Relaxed structures: F-43m InSb(110) on P42/mnm SnO2(100)

1 cell of InSb(110) on 2 of SnO2(100), with [1-10] along [010]; the film is strained by +2.9% and −1.8% in the plane and +0.1% along its normal. The learned potential PET-MAD placed the film on the substrate, for up to three pairs of terminations. DFT then relaxed up to 6 Å on each side of the interface, with the rest of the substrate held and the rest of the film rigid, and the same atoms of each slab alone.

The interface (10 In, 32 O, 10 Sb and 16 Sn atoms), relaxed in r2SCAN+rVV10:
68
Lattice="0 4.7519 0 -6.4097 0 0 0 0 56" pbc="T T F"
O -3.206 1.725 7.272
O -0.001 1.725 7.272
Sn -4.808 2.321 8.306
Sn -1.603 2.321 8.306
O -3.205 3.425 9.165
O 0 3.425 9.165
O -4.809 0.973 9.823
O -1.604 0.973 9.823
Sn -3.206 0.005 10.708
Sn -0.001 0.005 10.708
O -4.809 3.822 11.616
O -1.604 3.822 11.616
O -3.205 1.451 12.167
O 0 1.451 12.167
Sn -4.807 2.376 13.08
Sn -1.602 2.376 13.08
O -3.205 3.3 14.003
O 0 3.3 14.003
O -4.807 0.923 14.532
O -1.602 0.923 14.532
Sn -3.205 0 15.456
Sn 0 0 15.456
O -4.807 3.828 16.379
O -1.602 3.828 16.379
O -3.205 1.452 16.908
O 0 1.452 16.908
Sn -4.807 2.376 17.832
Sn -1.602 2.376 17.832
O -3.205 3.3 18.755
O 0 3.3 18.755
O -4.807 0.923 19.284
O -1.602 0.923 19.284
Sn -3.205 0 20.208
Sn 0 0 20.208
O -4.814 3.821 21.113
O -1.595 3.817 21.115
O -3.204 1.429 21.68
O -0.003 1.439 21.683
Sn -4.821 2.393 22.573
Sn -1.591 2.374 22.584
O -3.198 3.347 23.392
O -0.01 3.363 23.511
O -4.794 1.042 24.092
O -1.622 1.027 24.151
Sn -3.231 4.679 24.868
Sn -6.377 0.01 25.055
O -4.731 3.913 25.913
O -1.697 3.895 25.92
Sb -6.372 1.431 27.68
In -1.406 3.802 28.067
In -4.819 1.281 30.001
Sb -3.314 3.666 30.074
Sb -0.047 1.329 32.321
In -1.619 3.705 32.321
In -4.824 1.329 34.631
Sb -3.252 3.705 34.631
Sb -0.047 1.329 36.941
In -1.619 3.705 36.941
In -4.824 1.329 39.251
Sb -3.252 3.705 39.251
Sb -0.047 1.329 41.56
In -1.619 3.705 41.56
In -4.824 1.329 43.87
Sb -3.252 3.705 43.87
Sb -0.093 1.334 46.149
In -1.67 3.71 46.235
In -4.355 1.335 47.943
Sb -3.037 3.711 48.737

The strained slab of F-43m InSb(110) alone (10 In and 10 Sb atoms), relaxed in r2SCAN+rVV10:
20
Lattice="0 4.7519 0 -6.4097 0 0 0 0 34.56" pbc="T T F"
Sb -6.22 1.331 6.638
In -1.128 3.707 7.433
In -4.854 1.33 9.14
Sb -3.276 3.706 9.226
Sb -0.025 1.325 11.506
In -1.598 3.701 11.506
In -4.803 1.325 13.816
Sb -3.23 3.701 13.816
Sb -0.025 1.325 16.125
In -1.598 3.701 16.125
In -4.803 1.325 18.435
Sb -3.23 3.701 18.435
Sb -0.025 1.325 20.745
In -1.598 3.701 20.745
In -4.803 1.325 23.055
Sb -3.23 3.701 23.055
Sb -0.072 1.33 25.334
In -1.649 3.706 25.42
In -4.333 1.331 27.127
Sb -3.015 3.707 27.922
